Relaxed surfaces of SbSc7La3Y9Ga12O48 (R3)

Miller indices refer to the conventional cell with roughly a = 17.9 Å, c = 10.9 Å. A slab's termination, or an adsorbate's site, needn't be the most stable one. Unless it was free, the lattice is the bulk crystal's, which may come from another functional.

A (11-20) slab (24 Ga, 6 La, 96 O, 2 Sb, 14 Sc and 18 Y atoms), relaxed in r2SCAN with the first 94 atoms held:
160
Lattice="10.9414 0 0 -3.6471 10.2984 0 0 0 34.2462" pbc="T T F"
O 6.333 2.844 12.135
O 6.443 7.466 12.133
O 1.331 3.827 12.349
O 0.489 6.475 12.332
Y -0.915 4.51 12.842
O 9.087 2.277 12.944
Y 2.732 5.783 12.85
O 3.693 8.067 12.924
Ga 2.717 9.645 12.879
Ga 10.028 0.675 12.956
O 3.582 1.759 13.098
O -1.744 8.546 13.106
O 0.92 0.815 13.203
O 0.896 9.486 13.212
O 7.783 4.613 13.7
O 4.978 5.698 13.688
Sc -0.002 7.736 13.94
Sc 1.831 2.552 13.95
Sc 7.293 2.59 13.988
Sc 5.478 7.723 13.991
O 6.8 0.554 14.209
O 5.991 9.76 14.303
O -0.961 6.005 14.647
O 2.796 4.29 14.658
O 1.792 6.989 14.733
O 0.046 3.304 14.783
Ga 4.595 4.49 15.037
Y 4.582 0.652 15.079
O 5.551 2.907 15.106
Ga 8.185 5.794 15.065
O 7.229 7.381 15.105
Y -2.713 9.65 15.072
O 2.344 1.263 15.559
O -0.494 8.946 15.593
O 8.19 2.346 15.867
O 4.567 7.944 15.869
Ga 2.733 7.8 16.114
Ga 10.011 2.554 16.172
La 0.882 5.168 16.162
Y 4.582 10.294 16.202
O 2.344 9.574 16.491
O 10.447 0.799 16.552
O 5.096 5.097 16.739
O 7.77 5.204 16.776
O 4.567 1.539 17.281
Ga 2.733 1.823 17.284
Y 6.443 3.191 17.283
Y 6.443 7.117 17.299
Ga -0.931 8.398 17.303
O -2.751 8.765 17.274
O 2.234 3.574 17.529
O -0.614 3.744 17.547
O 2.234 6.712 17.508
O -0.614 6.612 17.646
O 5.551 9.144 18.142
O 7.229 1.159 18.151
Sc 5.478 0.024 18.412
Sb 3.73 5.149 18.424
Sc 9.063 5.149 18.424
Sc 7.293 10.271 18.426
O 0.046 9.225 18.647
O 1.792 1.033 18.677
O 7.77 3.695 19.201
O 5.096 6.635 19.222
O 5.096 3.716 19.312
O 7.77 6.549 19.295
Ga 8.185 1.917 19.545
La 0.882 3.181 19.539
Ga 4.595 8.412 19.547
O 9.981 1.45 19.572
La 0.882 7.099 19.572
O 2.796 8.841 19.563
O -0.614 5.092 20.08
O 2.234 5.162 20.236
O 4.978 0.773 20.317
O -3.159 9.509 20.322
Y 2.732 0.005 20.662
Ga 4.595 2.545 20.689
Y 6.443 5.14 20.691
Ga 8.185 7.736 20.662
O 2.796 2.317 21.052
O -0.961 7.993 21.054
O 7.783 1.326 21.25
O 4.978 8.977 21.268
Y 10.026 0.634 21.769
O 0.046 2.918 21.843
Ga -0.931 4.496 21.798
Y 2.732 9.659 21.76
Ga 2.733 5.825 21.875
O 1.792 7.426 21.863
O 5.551 3.397 22.025
O 7.229 6.908 22.016
O 8.19 4.337 22.131
O 4.567 5.964 22.122
O 0.36 10.225 8.035
O 1.408 0.044 8.055
O 4.472 3.577 8.258
O 8.355 6.676 8.256
Y 2.917 1.732 8.578
Y -0.963 8.568 8.585
Ga 6.133 3.21 8.708
Ga 6.7 7.034 8.718
O 6.717 1.536 8.799
O 6.214 8.748 8.79
O 2.949 8.666 8.941
Sb 10.862 0.173 9.339
O 2.015 3.797 9.26
O -0.155 6.478 9.271
Sc 1.864 10.168 9.374
O 7.392 4.133 9.644
Sc 3.584 4.991 9.567
Sc -1.728 5.307 9.582
O 5.423 6.126 9.616
O 1.39 1.413 10.399
O 4.143 1.405 10.399
O 0.361 8.878 10.431
O -2.445 9.038 10.38
La 4.423 8.362 10.493
La 8.171 1.877 10.65
Ga 0.961 3.218 10.633
O -0.846 3.694 10.574
Ga 0.915 7.11 10.618
O 2.653 6.452 10.667
O 6.709 0.02 11.206
O 9.617 0.027 11.282
O 4.199 4.34 11.373
O 8.605 6.003 11.365
Y 2.766 0.013 11.787
Ga 4.559 2.55 11.763
Y 6.379 5.181 11.81
Ga -2.753 7.805 11.763
O 1.355 0.486 22.651
O 0.481 9.815 22.664
Sc 7.304 2.643 22.915
Sc 5.527 7.619 22.935
Sc 1.812 2.58 23.017
Sc -0.033 7.74 23.006
O 2.269 4.584 23.132
O -0.465 5.743 23.058
O 6.369 0.824 23.672
Ga 4.571 0.961 23.663
O 9.066 1.806 23.682
Ga -2.717 9.362 23.682
O 6.424 9.45 23.673
O 3.769 8.477 23.862
O 3.643 2.358 24.11
Y 4.736 4.558 24.065
Y 8.071 5.64 24.097
O -1.801 7.952 24.127
O 6.769 3.812 24.424
O 6.014 6.416 24.416
O 0.765 2.871 24.709
Ga 2.825 7.255 24.739
O 1.038 7.39 24.727
Y 0.814 5.085 24.824
La 8.337 0.145 25.136
Ga 9.918 2.737 25.183
O -1.319 4.548 25.351
O 3.157 5.658 25.414
O 9.42 1.472 26.381

A (02-21) slab (24 Ga, 6 La, 96 O, 2 Sb, 14 Sc and 18 Y atoms), relaxed in r2SCAN with the first 63 atoms held:
160
Lattice="12.62 0 0 -0.0141 12.62 0 0 0 28.2856" pbc="T T F"
O 10.49 12.173 11.746
O 6.924 1.973 12.216
O 5.552 4.377 12.187
O 11.862 8.273 12.217
O 0.767 10.585 12.215
La 9.401 1.593 12.548
Y 3.137 4.745 12.541
Sc 6.298 6.313 12.527
Ga 3.121 7.903 12.528
Sc 6.273 0.005 12.562
Ga 3.197 1.594 12.559
Ga 9.427 4.774 12.564
Sc 12.61 6.347 12.56
Y 9.462 7.892 12.56
Y 3.194 11.029 12.563
Ga 9.349 10.995 12.575
Sb 0.02 12.586 12.598
O 7 8.259 12.918
O 5.549 10.677 12.88
O 11.799 2.115 13.012
O 0.772 4.446 12.984
O 4.331 6.658 13.181
O 2.036 0.349 13.344
O 10.664 5.956 13.264
O 8.161 12.2 13.341
O 2.399 9.111 13.74
O 10.177 9.819 13.747
O 3.879 2.82 13.767
O 8.704 3.597 13.804
Y 6.284 3.166 14.13
Ga 6.301 9.496 14.1
Ga 0.009 3.257 14.189
Y -0.01 9.412 14.156
O 6.725 5.531 14.428
O 5.934 0.75 14.498
O 0.31 7.058 14.507
O 12.259 11.838 14.6
O 9.153 7.513 14.935
O 2.709 5.068 14.961
O 3.497 11.442 14.972
O 9.803 1.204 15.075
O 5.027 8.825 15.255
O 7.541 10.221 15.276
O 1.183 2.43 15.364
O 11.413 3.937 15.414
Ga 7.931 6.296 15.616
Ga 4.72 0.034 15.695
Y 7.879 0.02 15.707
Sc 3.127 3.142 15.709
Sc 9.454 3.18 15.729
Ga 1.532 6.307 15.687
La 4.713 6.323 15.658
Y 11.035 6.311 15.726
Sc 3.102 9.507 15.674
Sc 9.467 9.472 15.691
Ga 11.029 0.002 15.763
Y 1.581 12.618 15.771
O 7.513 2.426 16.053
O 5.103 3.795 16.056
O 11.406 8.741 16.053
O 1.168 10.208 16.072
O 2.687 7.582 16.357
O 9.79 11.413 16.445
O 5.967 6.488 8.027
O 6.373 0.255 8.135
Y 0.072 9.389 8.106
Ga 6.206 8.272 8.206
O 0.524 11.522 8.162
O 12.278 7.251 8.256
O 7.944 8.398 8.557
O 2.78 1.212 8.79
O 9.796 5.15 8.758
O 3.327 7.474 8.786
O 9.072 11.291 8.767
O 5.277 9.606 8.932
O 11.176 2.282 9.11
O 1.401 4.142 9.114
Ga 7.704 12.483 9.232
La 10.972 0.034 9.269
Ga 11.044 6.37 9.334
Ga 1.655 12.469 9.274
Sc 9.387 3.198 9.436
Ga 4.703 6.374 9.424
Y 4.771 0.292 9.481
Sc 3.098 3.118 9.501
Y 1.549 6.264 9.497
Sc 3.33 9.359 9.54
Sc 9.35 9.45 9.518
Y 7.987 6.171 9.557
O 11.362 9.945 9.683
O 7.504 4.027 9.834
O 1.287 8.917 9.787
O 8.84 1.221 9.896
O 4.979 2.431 9.904
O 2.978 11.323 9.968
O 3.653 5.095 10.139
O 9.842 7.521 10.209
O 0.449 0.502 10.599
O 12.234 5.713 10.605
O 5.994 7.16 10.574
La 12.575 3.24 10.723
O 6.599 11.786 10.655
Ga 6.275 3.201 10.913
Ga 12.587 9.417 11.009
Y 6.283 9.546 11.097
O 10.068 3.608 11.284
O 8.628 9.765 11.35
O 2.432 2.795 11.381
O 3.925 9.128 11.395
O 1.932 6.713 11.761
O 4.316 0.314 11.873
O 8.246 6.014 11.851
O 3.519 1.227 16.429
O 9.127 5.119 16.388
O 5.955 11.992 16.85
O 12.262 0.816 16.879
O 0.338 5.536 16.882
O 6.726 6.878 16.974
Ga 6.317 3.099 17.207
Y 12.612 3.161 17.325
Ga 12.573 9.488 17.358
O 8.774 9.015 17.519
La 6.344 9.518 17.462
O 2.428 3.519 17.637
O 3.822 9.991 17.557
O 10.176 2.846 17.653
O 8.207 0.539 18.013
O 4.398 5.832 18.1
O 10.666 6.617 18.135
O 1.893 12.395 18.111
O 7.058 4.395 18.299
O 11.856 10.871 18.274
O 0.619 8.133 18.363
O 5.717 1.996 18.554
Y 3.235 1.634 18.747
Y 9.436 4.733 18.684
Sc 0.043 6.289 18.739
Sc 6.338 12.549 18.726
Sc 12.502 0.042 18.756
Y 9.542 10.977 18.815
Ga 9.383 1.638 18.893
Ga 3.153 4.706 18.927
Ga 9.49 7.929 18.871
Ga 3.146 11.168 18.871
Sb 6.269 6.351 18.952
La 2.961 8.097 19.019
O 7.259 10.892 19.097
O 5.501 8.111 19.154
O 0.752 1.99 19.271
O 11.796 4.375 19.258
O 8.264 6.579 19.366
O 4.362 12.474 19.377
O 10.616 0.4 19.461
O 1.873 5.86 19.525
O 10.015 9.23 19.947
O 8.484 2.882 19.978
O 4.048 3.481 19.994
O 2.521 9.976 20.037
Y 6.306 3.377 20.091
Ga 0.01 3.214 20.493

A (10-11) slab (24 Ga, 6 La, 96 O, 2 Sb, 14 Sc and 18 Y atoms), relaxed in r2SCAN with the first 93 atoms held:
160
Lattice="10.9251 0 0 -3.6363 10.3022 0 0 0 34.2816" pbc="T T F"
O 0.506 6.95 12.035
O 3.175 2.508 12.306
O 5.924 2.628 12.318
Y 4.56 0.653 12.831
Ga 8.198 5.77 12.8
O 6.384 6.169 12.802
O -0.918 9.242 12.824
Ga -2.718 9.659 12.785
Y 4.579 4.495 12.883
O 8.58 1.239 12.994
O 0.537 1.145 13.103
O 0.473 3.946 13.085
O 8.621 4.005 13.154
O 1.744 8.883 13.646
O 3.693 6.564 13.674
Sc 1.842 2.582 13.926
Sc 7.269 2.592 13.924
Sc 0.025 7.714 13.925
Sc 5.444 7.695 13.889
O -1.688 6.516 14.143
O 7.191 8.817 14.076
O 5.964 1.132 14.698
O 3.174 4.014 14.698
O 3.228 1.216 14.777
O 5.919 3.939 14.797
La 9.984 0.657 15.015
Y -0.903 4.499 15.044
Ga 2.713 5.776 15.041
O 4.488 9.21 14.954
Ga 2.699 9.656 15.04
O 0.908 6.176 15.054
O 8.572 2.628 15.568
O 0.526 2.715 15.57
O 5.921 6.849 15.733
O -0.375 8.521 15.821
Ga 2.83 0 16.12
La -2.704 7.704 16.13
Y 4.551 2.585 16.187
Ga 6.376 5.112 16.162
O -2.623 10.147 16.342
O 8.19 5.271 16.526
O 2.244 9.091 16.749
O 3.07 6.327 16.776
O 8.98 0.388 17.238
Ga 8.121 2.012 17.262
Ga 0.938 3.27 17.286
O -0.073 4.82 17.272
Y 0.907 7.073 17.284
La 4.528 8.33 17.279
O 3.71 0.82 17.533
O 5.384 4.369 17.533
O 6.32 1.798 17.646
O 2.749 3.396 17.642
O -1.251 7.153 18.2
O 6.805 8.069 18.155
Sc 5.443 0.018 18.405
Sc 3.63 5.133 18.412
Sc 9.111 5.131 18.417
Sb 0.028 0.039 18.465
O 0.533 2.134 18.722
O 8.597 3.113 18.677
O 0.933 8.561 19.167
O 1.886 5.952 19.253
O 4.523 6.831 19.264
O 3.525 9.531 19.34
Y 2.78 1.98 19.542
Y 6.387 3.224 19.535
O 7.361 5.444 19.581
Ga 6.347 6.997 19.575
Ga -0.865 8.354 19.553
O -1.801 9.978 19.61
O 4.957 1.26 20.031
O 4.159 3.889 20.015
O -0.908 4.936 20.304
O 10.009 0.241 20.409
Ga 0.907 5.157 20.606
Y 2.732 7.736 20.624
Ga 8.166 0.021 20.677
Y -0.921 2.623 20.685
O 7.795 1.81 20.964
O 1.325 3.381 20.953
O 6.827 7.671 21.235
O -1.349 7.79 21.247
Ga 4.561 0.631 21.729
O 2.747 1.029 21.731
Ga 4.571 4.519 21.713
O 6.371 4.102 21.753
Y 8.212 5.816 21.76
Y -2.694 9.658 21.812
O 1.308 6.401 21.923
O 4.19 6.307 22.032
O 4.125 9.108 22.014
O 1.348 9.168 22.083
O 10.321 1.221 7.989
O 9.377 3.851 8.009
Ga 0.898 7.239 8.198
La 0.654 3.204 8.271
O 3.548 10.093 8.303
O 1.656 5.484 8.479
Y 8.28 1.951 8.571
Ga 4.469 8.653 8.712
O -0.871 6.918 8.925
O 6.256 8.527 8.875
Sb 3.52 5.1 9.231
O 6.092 2.016 9.306
O 2.912 3.147 9.285
Sc 10.741 0.032 9.505
Sc -1.69 5.154 9.516
Sc 5.492 0.074 9.56
O 4.023 7.306 9.834
O 1.33 8.365 9.825
O 0.838 1.68 10.278
O 9.1 0.768 10.378
O 8.208 3.42 10.36
O -0.116 4.328 10.43
O 3.639 0.357 10.491
Ga 2.646 1.926 10.629
Ga 6.37 3.264 10.627
O 5.459 4.882 10.639
Y 6.299 7.165 10.734
Y -0.813 8.248 10.683
O -3.042 9.07 11.026
O 8.476 6.37 11.059
O 2.737 5.361 11.206
O 2.71 10.111 11.378
Ga 0.937 5.139 11.713
Y 2.677 7.743 11.689
Ga 8.137 0 11.76
Y 9.994 2.599 11.758
O 4.958 8.534 12.017
O 0.006 1.436 22.608
O 9.111 3.727 22.574
Sc 5.424 7.696 22.923
Sc 0.074 7.769 22.909
O 5.606 1.427 23.014
Sc 1.854 2.555 22.985
Sc 7.293 2.588 22.965
O 3.567 3.685 23.021
O 6.816 6.329 23.59
O -1.313 9.134 23.569
Ga 9.776 0.533 23.704
Ga -0.679 4.601 23.702
O -1.313 6.279 23.65
O 6.836 9.178 23.654
O 8.127 0.957 24.048
Y 2.691 9.531 24.019
O 0.938 4.104 24.084
La 2.813 5.936 24.222
O 1.367 7.73 24.406
O 4.12 7.88 24.401
O 2.452 1.627 24.632
O 6.783 3.489 24.64
La 4.619 2.545 25.004
Y -2.696 7.73 25.024
Ga 6.371 5.236 25.109
Ga -0.748 10.174 25.084
O 4.707 0.157 25.322
O 4.576 4.917 25.445
O 7.471 6.151 26.201
O -1.824 9.259 26.199

A (21-31) slab (24 Ga, 6 La, 96 O, 2 Sb, 14 Sc and 18 Y atoms), relaxed in r2SCAN with the first 64 atoms held:
160
Lattice="10.9251 0 0 -0.0163 17.8573 0 0 0 26.5617" pbc="T T F"
O 10.447 12.63 11.212
O 4.968 14.174 11.206
O 8.124 3.445 11.257
O 2.718 5.575 11.292
O 1.732 9.795 11.564
O 7.145 16.916 11.573
Ga 6.335 3.359 11.703
Ga 0.918 5.614 11.708
Y 6.369 12.283 11.697
Y 0.926 14.444 11.696
O 7.199 10.055 12.015
O 1.819 16.645 12.019
O 6.365 7.023 12.127
O 1.013 2.057 12.192
Ga 2.83 2.278 12.348
Ga 8.18 6.72 12.348
Sc 5.458 8.91 12.325
Sc 10.902 8.914 12.327
Ga 2.724 11.164 12.309
Ga 8.15 15.578 12.362
Sb 0.011 17.79 12.384
Sc 5.426 17.85 12.363
O 4.537 10.801 12.467
O 3.709 7.745 12.636
O 9.992 15.846 12.584
O 8.98 1.16 12.734
La 9.984 3.383 13.006
Y 4.56 5.566 13.005
Ga 9.985 12.285 12.974
Ga 4.545 14.526 12.971
O 9.159 8.072 13.144
O 3.71 0.864 13.166
O 8.18 12.271 13.374
O 2.731 14.523 13.37
O 5.964 3.698 13.481
O 0.537 5.293 13.496
O 10.343 10.549 13.523
O 3.228 3.619 13.566
O 8.58 5.402 13.591
O 4.941 16.223 13.602
O 5.585 13.182 13.715
O 0.04 13.651 13.764
O 0.871 8.061 14.023
O 2.268 11.591 14.046
O 6.32 0.75 14.143
Ga 2.695 7.75 14.189
O 7.779 15.289 14.152
O 6.022 9.124 14.347
Y 8.18 10.04 14.269
Y 2.763 16.71 14.324
Ga 8.121 1.134 14.358
O 0.516 17.531 14.479
Y 4.551 2.208 14.933
Sc 1.842 4.469 14.933
Sc 7.269 4.471 14.943
O 3.175 6.088 14.861
Y 10.004 6.699 14.927
La 4.569 11.193 14.9
Sc 1.792 13.434 14.895
Sc 7.298 13.398 14.914
O 8.572 2.826 14.976
O 5.924 6.076 14.98
Y 9.987 15.567 14.964
O 0.526 2.825 15.064
O 4.61 3.324 8.311
Ga 6.399 3.346 8.259
O 10.109 5.72 8.302
Ga 0.983 5.756 8.304
O 6.669 1.58 8.5
O 1.92 4.289 8.538
O 7.29 4.832 8.596
O 1.308 7.491 8.654
Ga 9.748 16.145 8.678
O 7.938 15.05 8.821
O 2.692 11.292 8.995
O 9.639 2.57 9.078
O 4.268 6.473 9.241
O 2.48 0.359 9.253
Y 4.503 1.354 9.414
Y 9.894 7.61 9.442
O 7.784 8.497 9.389
Ga 4.281 10.555 9.5
La 0.923 2.24 9.608
Sc 9.13 4.429 9.647
Sc 3.688 4.594 9.659
O 5.184 12.079 9.712
Y 6.375 6.617 9.79
O 10.528 14.776 9.757
O 8.031 11.77 9.925
Sc 3.509 13.271 9.925
Sc 8.906 13.578 9.874
O 2.582 14.986 9.873
Y 0.753 11.162 10.111
Y 6.27 15.549 10.073
La 8.268 1.151 10.241
O 4.671 8.997 10.222
Ga 2.745 16.76 10.303
Y 2.803 7.662 10.41
O 10.075 9.684 10.442
Ga 8.144 10.005 10.381
O 10.507 0.155 10.523
O 4.632 17.094 10.469
O 3.227 2.702 10.601
O 8.618 6.252 10.621
O 10.878 4.316 10.827
O 5.403 4.722 10.917
O 5.886 1.639 11.186
O 0.446 7.299 11.156
O 2.21 12.59 11.244
O 7.64 14.185 11.311
O 3.211 9.188 15.137
O 8.624 17.608 15.41
Ga 6.308 7.804 15.593
O 2.758 0.749 15.731
Ga 0.938 1.133 15.726
O 8.162 8.151 15.748
La 1.087 10.024 15.705
O 6.911 11.487 15.687
O 1.338 15.332 15.651
Y 6.443 16.674 15.684
O 3.54 13.168 16.001
O 9.044 13.728 15.969
O 3.294 3.731 16.167
O 8.763 5.157 16.18
O 4.174 16.244 16.208
O 9.591 10.59 16.285
O 6.313 14.543 16.289
O 6.012 3.636 16.419
O 0.549 5.303 16.362
O 0.869 12.303 16.391
Y 9.892 3.393 16.704
Y 4.366 5.528 16.674
O 5.36 0.948 16.88
O 10.807 7.94 16.923
Ga 10.014 12.375 16.902
Ga 4.569 14.455 16.881
O 5.146 7.73 17.007
O 10.705 1.258 17.093
O 10.113 16.089 17.223
Ga 6.619 2.171 17.279
Ga 1.18 6.738 17.296
Sc 8.984 9.045 17.348
O 4.829 10.68 17.396
Sc 3.555 17.713 17.37
Sc 9.085 17.803 17.391
Ga 6.632 11.225 17.613
Ga 0.982 15.677 17.56
O 2.313 9.865 17.734
O 7.456 16.663 17.66
O 8.276 1.986 17.809
O 2.812 6.653 17.893
Y 8.035 14.392 18.009
O 1.952 17.116 18.095
Sb 4.046 9.032 18.2
O 7.506 9.757 18.24
La 2.551 12.615 18.345
O 6.715 12.819 18.397
O 9.503 12.867 18.529
O 1.137 14.201 18.541
O 4.048 14.235 18.557
